Relaxed structures from a DFT study of interstitial H in amorphous InGaZnO4 of low density (5.24 g/cm³)

They can include metastable forms and reference structures, such as a clean host or a free molecule. Learned potentials proposed many of the starting structures, and made any amorphous part.

A periodic cell (Ga24HIn24O96Zn24, charge -1), relaxed in r2SCAN:
169
Lattice="13.4749 0 0 0 13.4749 0 0 0 13.4749" pbc="T T T"
O 8.354 3.663 0.133
In 7.112 5.474 0.194
O 9.485 12.196 0.219
O 2.809 5.538 0.27
O 5.561 7.266 0.408
O 10.952 1.377 0.475
O 1.355 8.854 0.508
O 11.544 4.275 0.719
O 13.348 0.027 0.898
Zn 10.511 8.89 0.886
O 2.862 0.494 1.138
In 1.376 6.893 1.105
O 10.809 7.058 1.329
O 8.765 9.517 1.383
Zn 0.316 10.174 1.383
In 9.796 2.9 1.556
O 1.394 3.831 1.708
Zn 8.865 12.878 1.906
Ga 1.344 13.103 1.87
O 12.062 9.594 1.963
Zn 11.916 0.754 2.106
O 7.676 6.067 2.058
Zn 5.178 6.896 2.232
O 8.851 1.191 2.376
In 12.96 4.266 2.418
O 5.256 4.926 2.414
Zn 9.543 6.014 2.406
O 13.311 6.395 2.387
O 1.421 11.363 2.364
O 7.235 11.766 2.372
O 2.952 6.8 2.519
In 3.22 4.516 2.66
Ga 3.419 0.955 2.927
O 11.738 2.518 2.869
Ga 8.352 10.35 2.911
O 9.384 4.094 3.214
In 11.869 7.674 3.275
O 3.635 2.635 3.538
In 7.133 4.634 3.501
O 9.651 11.64 3.503
O 4.947 0.23 3.644
O 1.812 0.259 3.554
In 11.7 10.942 3.555
O 12.348 12.919 3.559
Ga 6.203 12.39 3.725
O 10.251 6.652 4.046
Zn 8.182 1.553 4.111
O 5.012 7.518 4.089
O 6.793 2.804 4.277
Ga 3.197 7.118 4.303
O 8.035 9.262 4.374
O 10.969 9.279 4.437
O 13.014 4.307 4.527
O 5.545 10.829 4.456
In 1.391 11.829 4.485
O 0.078 10.212 4.586
Zn 5.116 2.123 4.692
In 10.949 3.282 4.712
O 2.899 5.325 4.735
O 7.446 13.175 5.018
O 7.744 5.697 5.223
O 12.883 7.328 5.246
In 6.205 8.74 5.199
O 9.622 1.815 5.346
O 2.264 8.264 5.345
Zn 9.18 12.149 5.384
In 12.287 0.18 5.517
Ga 9.543 9.172 5.534
Ga 0.476 8.752 5.607
Ga 9.509 6.129 5.677
Ga 12.573 5.615 5.8
O 2.915 11.749 5.915
Ga 4.592 11.127 5.975
O 12.3 2.105 6.075
Zn 0.42 3.137 6.115
O 10.856 4.925 6.067
O 0.489 12.731 6.203
Ga 3.194 4.574 6.352
O 10.665 12.839 6.549
O 5.361 1.436 6.559
O 5.012 4.337 6.572
O 9.736 7.739 6.598
O 4.661 9.405 6.589
O 9.212 10.617 6.618
Ga 6.636 0.123 6.667
O 2.333 2.93 6.66
O 6.83 7.769 7.021
O 0.095 4.825 7.107
In 6.746 5.565 7.057
O 5.732 12.058 7.102
Zn 2.862 8.707 7.151
In 9.813 1.198 7.266
O 0.93 9.235 7.369
In 1.981 12.579 7.619
Ga 5.582 2.903 7.663
O 7.293 3.439 7.772
O 2.691 5.597 7.834
O 7.975 0.376 7.873
O 8.756 5.697 7.873
Zn 8.675 7.631 8.188
Zn 5.588 8.589 8.228
Zn 10.128 11.262 8.172
Ga 2.645 2.402 8.44
O 10.142 2.871 8.534
Ga 1.041 5.075 8.633
Ga 8.757 4.083 8.717
O 3.682 8.256 8.82
O 2.286 0.686 8.931
O 3.586 11.638 8.871
Ga 5.416 11.663 8.893
O 5.977 5.937 9.033
O 4.359 2.854 9.06
In 0.111 9.886 9.067
O 10.222 0.196 9.263
In 3.982 6.264 9.338
O 6.153 10.037 9.34
O 0.773 11.868 9.315
O 1.416 3.407 9.38
O 11.713 10.832 9.391
O 12.657 1.222 9.622
O 0.337 6.387 9.622
Zn 12.366 12.795 9.604
O 8.846 11.389 9.685
Ga 8.29 13.171 9.651
Ga 10.956 1.846 9.838
O 8.756 8.429 9.885
O 6.388 12.855 9.851
Ga 7.792 9.974 10.231
Zn 0.581 2.096 10.55
O 8.295 4.323 10.459
In 2.571 12.433 10.538
Zn 3.719 9.09 10.628
Zn 6.998 5.821 10.677
O 3.287 5.173 10.923
O 13.416 8.961 10.984
Zn 5.763 0.451 11.245
In 4.562 3.501 11.182
Ga 0.661 7.003 11.24
O 5.06 7.831 11.162
O 8.326 0.587 11.337
O 2.663 10.5 11.382
O 10.444 2.302 11.527
O 6.118 2.236 11.585
Zn 9.538 7.633 11.56
In 11.78 10.409 11.562
O 2.276 7.814 11.652
O 11.835 12.632 11.674
In 8.152 2.737 11.76
O 4.019 13.367 11.778
O 1.347 0.174 11.89
H 10.845 6.59 11.893
O 7.322 9.97 12.009
O 5.75 5.013 12.129
O 0.099 2.952 12.177
O 7.866 6.837 12.162
Ga 1.416 9.499 12.265
In 10.092 0.214 12.433
O 3.046 2.668 12.421
O 10.293 9.363 12.432
In 4.109 6.502 12.479
Zn 6.498 8.308 12.479
Ga 13.394 12.791 12.696
Ga 2.904 0.903 12.808
O 0.143 6.147 12.803
O 0.07 10.926 12.827
Zn 11.825 2.859 12.871
In 1.547 4.07 13.045
Zn 8.623 10.579 13.216
Zn 11.648 6.055 13.35

A periodic cell (Ga24HIn24O96Zn24, charge -1), relaxed in HSE06:
169
Lattice="13.4749 0 0 0 13.4749 0 0 0 13.4749" pbc="T T T"
O 8.372 3.648 0.117
In 7.152 5.47 0.156
O 2.766 5.556 0.219
O 9.439 12.225 0.197
O 5.552 7.234 0.398
O 10.965 1.384 0.471
O 1.392 8.845 0.504
O 11.547 4.279 0.721
Zn 10.515 8.914 0.889
O 13.358 13.467 0.917
In 1.355 6.884 1.086
O 2.864 0.468 1.159
O 10.782 7.076 1.326
O 8.766 9.534 1.387
Zn 0.344 10.145 1.393
In 9.805 2.898 1.554
O 1.406 3.845 1.743
Zn 8.841 12.882 1.899
Ga 1.351 13.069 1.889
O 7.652 6.022 2.034
O 12.078 9.598 1.977
Zn 11.931 0.764 2.11
Zn 5.16 6.873 2.221
O 8.897 1.19 2.388
In 12.956 4.279 2.408
Zn 9.523 6.018 2.398
O 13.282 6.402 2.36
O 1.428 11.338 2.4
O 7.227 11.767 2.386
O 5.217 4.928 2.498
O 2.906 6.76 2.521
In 3.203 4.507 2.747
Ga 3.41 0.94 2.94
O 11.751 2.533 2.866
Ga 8.353 10.356 2.916
O 9.396 4.099 3.194
In 11.848 7.673 3.262
In 7.124 4.626 3.498
O 9.656 11.633 3.494
O 1.813 0.232 3.566
O 4.943 0.221 3.641
O 3.611 2.613 3.565
In 11.704 10.942 3.559
O 12.34 12.913 3.564
Ga 6.202 12.39 3.738
O 10.219 6.684 4.029
Zn 8.204 1.571 4.111
O 4.976 7.58 4.05
O 6.777 2.785 4.199
Ga 3.179 7.141 4.285
O 8.019 9.288 4.388
O 10.959 9.282 4.416
O 13.017 4.334 4.505
O 5.536 10.841 4.474
In 1.401 11.82 4.512
O 0.06 10.241 4.633
Zn 5.126 2.099 4.682
In 10.959 3.29 4.703
O 2.904 5.355 4.769
O 7.447 13.174 5.025
O 7.743 5.666 5.222
O 12.873 7.342 5.221
In 6.183 8.749 5.185
O 2.244 8.272 5.338
O 9.578 1.923 5.389
Zn 9.202 12.151 5.374
In 12.325 0.189 5.506
Ga 9.544 9.17 5.521
Ga 0.461 8.758 5.613
Ga 9.503 6.131 5.653
Ga 12.573 5.632 5.779
O 2.912 11.748 5.941
O 12.327 2.114 6.019
O 10.861 4.945 6.033
Ga 4.589 11.131 5.992
Zn 0.432 3.166 6.088
O 0.512 12.752 6.212
Ga 3.199 4.598 6.378
O 10.674 12.901 6.485
O 5.387 1.449 6.559
O 5.011 4.362 6.603
O 9.722 7.736 6.581
O 4.651 9.406 6.583
O 9.273 10.621 6.612
Ga 6.644 0.124 6.672
O 2.341 2.956 6.669
O 6.814 7.765 6.983
O 0.104 4.853 7.079
In 6.758 5.569 7.058
O 5.722 12.072 7.112
Zn 2.851 8.692 7.151
In 9.806 1.196 7.252
O 0.907 9.195 7.388
In 1.993 12.605 7.63
Ga 5.578 2.911 7.666
O 7.279 3.457 7.785
O 7.982 0.376 7.876
O 2.687 5.621 7.852
O 8.758 5.692 7.878
Zn 8.685 7.621 8.181
Zn 5.59 8.589 8.212
Zn 10.118 11.191 8.215
Ga 2.648 2.413 8.443
O 10.132 2.856 8.528
Ga 1.027 5.104 8.615
Ga 8.758 4.075 8.71
O 3.693 8.232 8.81
O 2.297 0.7 8.923
O 3.597 11.667 8.887
Ga 5.424 11.67 8.902
O 5.994 5.978 9.022
O 4.363 2.852 9.066
In 0.112 9.905 9.062
O 10.236 0.184 9.243
In 4.004 6.251 9.338
O 6.162 10.04 9.32
O 0.78 11.872 9.304
O 1.415 3.438 9.354
O 11.723 10.829 9.402
O 12.648 1.24 9.635
O 0.277 6.35 9.642
Zn 12.377 12.807 9.621
Ga 8.304 13.169 9.649
O 8.838 11.386 9.698
Ga 10.937 1.835 9.83
O 8.766 8.447 9.866
O 6.407 12.85 9.862
Ga 7.782 9.972 10.234
Zn 0.517 2.211 10.518
O 8.293 4.294 10.452
Zn 3.686 9.052 10.621
In 2.576 12.416 10.552
Zn 7.003 5.796 10.668
O 3.346 5.143 10.909
O 13.408 8.979 10.962
In 4.583 3.47 11.198
Ga 0.624 7.006 11.236
O 5.037 7.813 11.173
Zn 5.774 0.418 11.273
O 8.369 0.598 11.322
O 2.651 10.484 11.373
O 10.462 2.299 11.521
Zn 9.538 7.647 11.544
O 6.133 2.21 11.589
O 2.246 7.804 11.617
In 11.793 10.402 11.562
O 11.848 12.621 11.69
In 8.158 2.723 11.758
O 4.033 13.332 11.793
O 1.38 0.102 11.938
H 10.83 6.586 11.87
O 7.315 9.956 12.007
O 5.771 4.984 12.136
O 7.864 6.836 12.143
O 0.127 2.962 12.208
Ga 1.413 9.482 12.26
In 10.114 0.22 12.44
O 10.304 9.382 12.431
O 3.084 2.627 12.454
In 4.121 6.467 12.472
Zn 6.479 8.296 12.475
Ga 13.405 12.758 12.718
Ga 2.92 0.857 12.827
O 0.097 6.217 12.811
O 0.059 10.896 12.837
Zn 11.828 2.876 12.867
In 1.601 4.002 13.101
Zn 8.609 10.583 13.218
Zn 11.641 6.074 13.363

A periodic cell (Ga24HIn24O96Zn24, charge -1), relaxed in r2SCAN:
169
Lattice="13.4749 0 0 0 13.4749 0 0 0 13.4749" pbc="T T T"
O 8.338 3.59 0.016
In 7.09 5.407 0.209
O 9.379 12.258 0.232
O 2.745 5.539 0.347
O 10.905 1.387 0.493
O 5.564 7.211 0.461
O 1.248 8.81 0.537
O 11.596 4.157 0.643
O 13.393 0.126 0.751
Zn 10.447 8.85 0.929
O 2.858 0.468 1.074
In 1.23 6.853 1.172
O 10.729 7.012 1.341
O 8.685 9.479 1.403
In 9.716 2.951 1.456
Zn 0.27 10.145 1.47
O 1.23 3.873 1.77
Ga 1.298 13.089 1.803
Zn 11.937 0.715 2.001
O 12.005 9.54 2.007
Zn 8.86 12.967 1.954
O 7.796 5.504 2.099
Zn 4.84 6.998 2.183
O 1.496 11.346 2.264
O 7.223 11.816 2.353
O 8.933 1.289 2.48
In 12.743 4.185 2.537
O 5.01 5.048 2.451
Zn 9.578 5.935 2.507
O 13.168 6.337 2.454
O 2.815 6.902 2.587
In 3.02 4.493 2.735
Ga 3.386 0.957 2.854
Ga 8.316 10.384 2.903
O 10.411 4.163 3.014
In 11.778 7.673 3.344
O 12.566 12.746 3.286
O 12.168 2.041 3.374
O 9.648 11.635 3.422
O 1.782 0.274 3.471
O 3.615 2.625 3.502
O 4.896 0.224 3.619
In 11.686 10.94 3.602
In 6.654 4.811 3.677
Ga 6.179 12.409 3.708
O 6.707 2.837 4.057
O 10.004 6.868 4.1
O 4.982 7.486 4.12
Zn 8.19 1.673 4.192
Ga 3.151 7.119 4.375
O 7.997 9.384 4.442
O 5.489 10.848 4.421
In 1.368 11.837 4.391
O 0.129 10.175 4.517
Zn 5.115 2.045 4.644
O 11.004 9.318 4.564
O 13.059 4.288 4.655
O 2.829 5.328 4.777
In 11.009 3.308 4.874
In 12.483 0.523 5
O 7.447 13.219 4.954
In 6.159 8.772 5.207
O 7.669 5.695 5.263
O 12.874 7.351 5.268
Zn 9.219 12.215 5.304
O 2.256 8.259 5.43
O 9.346 2.308 5.552
Ga 0.472 8.775 5.617
Ga 9.518 9.235 5.574
Ga 9.448 6.199 5.759
Ga 12.618 5.655 5.869
Ga 4.547 11.172 5.947
O 2.842 11.714 5.888
O 10.779 13.135 5.881
O 0.47 12.908 6.008
O 10.87 5.074 6.077
O 12.19 2.106 6.325
Zn 0.337 3.145 6.287
Ga 3.156 4.563 6.388
O 5.425 1.431 6.519
O 4.986 4.326 6.531
Ga 6.713 0.122 6.648
O 4.644 9.458 6.602
O 9.325 10.742 6.642
O 2.285 2.927 6.681
O 9.649 7.828 6.681
O 6.77 7.778 7.038
O 5.746 12.071 7.041
In 10.064 1.174 7.115
In 6.693 5.572 7.122
O 0.069 4.862 7.222
Zn 2.84 8.806 7.203
O 0.898 9.286 7.38
In 1.836 12.601 7.519
Ga 5.55 2.886 7.64
O 8.142 0.33 7.747
O 7.216 3.499 7.842
O 8.75 5.7 7.833
O 2.709 5.579 7.885
Zn 5.551 8.633 8.238
Zn 8.594 7.623 8.254
Ga 2.621 2.379 8.443
Zn 10.052 10.919 8.357
O 10.12 2.809 8.538
Ga 8.778 4.058 8.662
Ga 1.069 5.076 8.718
O 3.553 11.637 8.786
Ga 5.382 11.691 8.827
O 2.245 0.654 8.875
O 3.659 8.298 8.858
O 4.337 2.822 9.044
O 10.359 0.085 9.101
O 5.959 5.979 9.084
In 0.101 9.824 9.124
O 0.693 11.846 9.236
O 1.423 3.387 9.415
In 3.965 6.315 9.392
O 6.096 10.074 9.373
O 11.667 10.682 9.455
Zn 12.292 12.748 9.543
Ga 8.341 13.157 9.517
O 12.692 1.179 9.641
O 0.396 6.429 9.668
O 6.4 12.924 9.69
Ga 10.985 1.778 9.785
O 8.802 11.361 9.776
O 8.688 8.44 9.941
Ga 7.7 9.975 10.314
O 8.346 4.357 10.417
In 2.545 12.427 10.44
Zn 0.621 2.024 10.562
Zn 6.999 5.785 10.708
Zn 3.701 9.103 10.682
O 3.27 5.177 10.944
O 13.401 8.929 11.046
Zn 5.735 0.476 11.095
O 8.387 0.582 11.182
In 4.535 3.494 11.175
O 5.02 7.825 11.224
Ga 0.654 7.008 11.312
O 2.592 10.508 11.357
O 6.131 2.241 11.485
O 10.474 2.22 11.486
In 8.176 2.705 11.626
Zn 9.507 7.623 11.614
In 11.759 10.367 11.626
O 2.276 7.817 11.723
O 11.8 12.594 11.653
O 4.012 13.381 11.669
O 1.354 0.165 11.795
H 10.814 6.589 11.927
O 7.248 9.964 12.085
O 0.137 2.904 12.17
O 5.719 4.995 12.151
O 7.838 6.809 12.217
Ga 1.39 9.506 12.32
In 10.076 0.195 12.411
O 3.048 2.669 12.447
In 4.058 6.474 12.525
Zn 6.472 8.274 12.529
O 10.232 9.368 12.483
Ga 13.4 12.782 12.611
Ga 2.907 0.882 12.752
Zn 11.856 2.779 12.804
O 0.103 6.119 12.839
O 0.049 10.927 12.837
In 1.503 4.038 13.119
Zn 8.573 10.599 13.27
Zn 11.616 5.997 13.405

A periodic cell (Ga24HIn24O96Zn24, charge -1), relaxed in HSE06:
169
Lattice="13.4749 0 0 0 13.4749 0 0 0 13.4749" pbc="T T T"
O 8.369 3.59 0.016
In 7.125 5.416 0.184
O 9.346 12.285 0.206
O 2.719 5.555 0.296
O 10.938 1.377 0.499
O 5.556 7.186 0.454
O 1.293 8.801 0.521
O 11.615 4.156 0.652
O 13.426 0.067 0.776
Zn 10.459 8.863 0.926
O 2.884 0.436 1.083
In 1.22 6.844 1.149
O 10.715 7.02 1.334
In 9.737 2.922 1.447
O 8.702 9.502 1.403
Zn 0.298 10.118 1.453
O 1.252 3.886 1.798
Ga 1.343 13.041 1.812
Zn 8.831 12.963 1.94
Zn 11.991 0.711 2.011
O 12.03 9.533 2.01
O 7.776 5.513 2.08
Zn 4.824 6.986 2.177
O 1.49 11.312 2.316
O 13.157 6.34 2.432
O 7.213 11.806 2.369
O 8.911 1.29 2.453
In 12.747 4.195 2.53
O 4.983 5.053 2.521
Zn 9.572 5.916 2.487
O 2.785 6.861 2.583
In 3.01 4.49 2.809
Ga 3.395 0.947 2.861
Ga 8.322 10.386 2.908
O 10.399 4.14 2.997
In 11.763 7.659 3.326
O 12.553 12.735 3.33
O 12.179 2.042 3.38
O 9.652 11.636 3.421
O 1.804 0.245 3.47
O 3.603 2.611 3.515
O 4.913 0.231 3.608
In 11.687 10.923 3.593
In 6.671 4.797 3.659
Ga 6.179 12.408 3.723
O 6.706 2.839 4.052
O 10.005 6.841 4.08
O 4.938 7.559 4.09
Zn 8.193 1.678 4.175
Ga 3.13 7.141 4.358
O 7.972 9.39 4.439
O 5.471 10.869 4.448
In 1.341 11.848 4.425
O 10.959 9.302 4.504
Zn 5.123 2.038 4.639
O 13.046 4.305 4.634
O 0.088 10.21 4.596
O 2.83 5.355 4.808
In 11.017 3.308 4.858
In 12.458 0.52 5.023
O 7.445 13.22 4.964
In 6.127 8.797 5.194
O 7.667 5.666 5.256
O 12.854 7.356 5.251
Zn 9.233 12.215 5.302
O 2.229 8.266 5.419
O 9.364 2.302 5.528
Ga 0.449 8.772 5.632
Ga 9.504 9.226 5.554
Ga 9.442 6.189 5.731
Ga 12.599 5.662 5.853
O 2.825 11.735 5.911
O 10.766 13.156 5.917
Ga 4.527 11.19 5.971
O 0.48 12.957 6.022
O 10.86 5.068 6.059
O 12.192 2.123 6.308
Zn 0.336 3.162 6.274
Ga 3.15 4.588 6.415
O 5.439 1.452 6.524
O 4.975 4.359 6.572
O 9.636 7.815 6.649
O 4.625 9.471 6.601
O 9.354 10.729 6.623
Ga 6.712 0.131 6.653
O 2.289 2.951 6.696
O 6.749 7.778 6.995
In 10.038 1.197 7.117
In 6.702 5.583 7.114
O 5.73 12.095 7.052
O 0.072 4.884 7.194
Zn 2.829 8.78 7.2
O 0.876 9.22 7.408
In 1.841 12.649 7.527
Ga 5.547 2.903 7.645
O 8.134 0.345 7.758
O 7.21 3.516 7.841
O 8.746 5.7 7.84
O 2.689 5.597 7.907
Zn 8.611 7.617 8.239
Zn 5.553 8.637 8.221
Zn 10.053 10.929 8.348
Ga 2.628 2.397 8.454
O 10.111 2.814 8.54
Ga 8.77 4.061 8.664
Ga 1.041 5.089 8.708
O 3.675 8.265 8.844
O 3.57 11.668 8.8
Ga 5.395 11.701 8.838
O 2.256 0.674 8.882
O 10.357 0.102 9.101
O 4.344 2.828 9.056
O 5.977 6.014 9.072
In 0.095 9.858 9.11
O 0.705 11.86 9.217
O 6.116 10.079 9.346
O 1.418 3.406 9.404
In 3.986 6.292 9.382
O 11.676 10.706 9.454
Ga 8.348 13.166 9.523
Zn 12.295 12.769 9.552
O 12.68 1.199 9.661
O 0.307 6.372 9.695
O 6.417 12.92 9.713
Ga 10.97 1.785 9.788
O 8.801 11.369 9.758
O 8.704 8.458 9.916
Ga 7.707 9.981 10.299
O 8.332 4.327 10.419
In 2.554 12.417 10.446
Zn 0.594 2.083 10.554
Zn 7 5.771 10.702
Zn 3.67 9.068 10.665
O 3.33 5.152 10.931
O 13.394 8.949 11.013
Zn 5.752 0.444 11.139
O 8.422 0.596 11.185
In 4.561 3.47 11.197
O 5.002 7.817 11.237
Ga 0.617 7.009 11.302
O 2.583 10.497 11.342
O 6.142 2.218 11.512
O 10.491 2.223 11.495
In 8.178 2.697 11.642
Zn 9.51 7.637 11.593
In 11.771 10.368 11.612
O 2.247 7.804 11.674
O 11.814 12.588 11.671
O 4.023 13.35 11.683
O 1.377 0.122 11.82
H 10.803 6.578 11.902
O 7.257 9.956 12.068
O 0.177 2.895 12.21
O 5.743 4.975 12.161
O 7.838 6.814 12.201
Ga 1.389 9.488 12.299
In 10.1 0.202 12.418
O 3.084 2.637 12.474
In 4.071 6.45 12.511
Zn 6.458 8.273 12.521
O 10.255 9.382 12.475
Ga 13.417 12.756 12.624
Ga 2.923 0.848 12.761
Zn 11.873 2.79 12.806
O 0.067 6.177 12.845
O 0.047 10.903 12.835
In 1.555 3.983 13.168
Zn 8.572 10.602 13.263
Zn 11.615 6.004 13.411
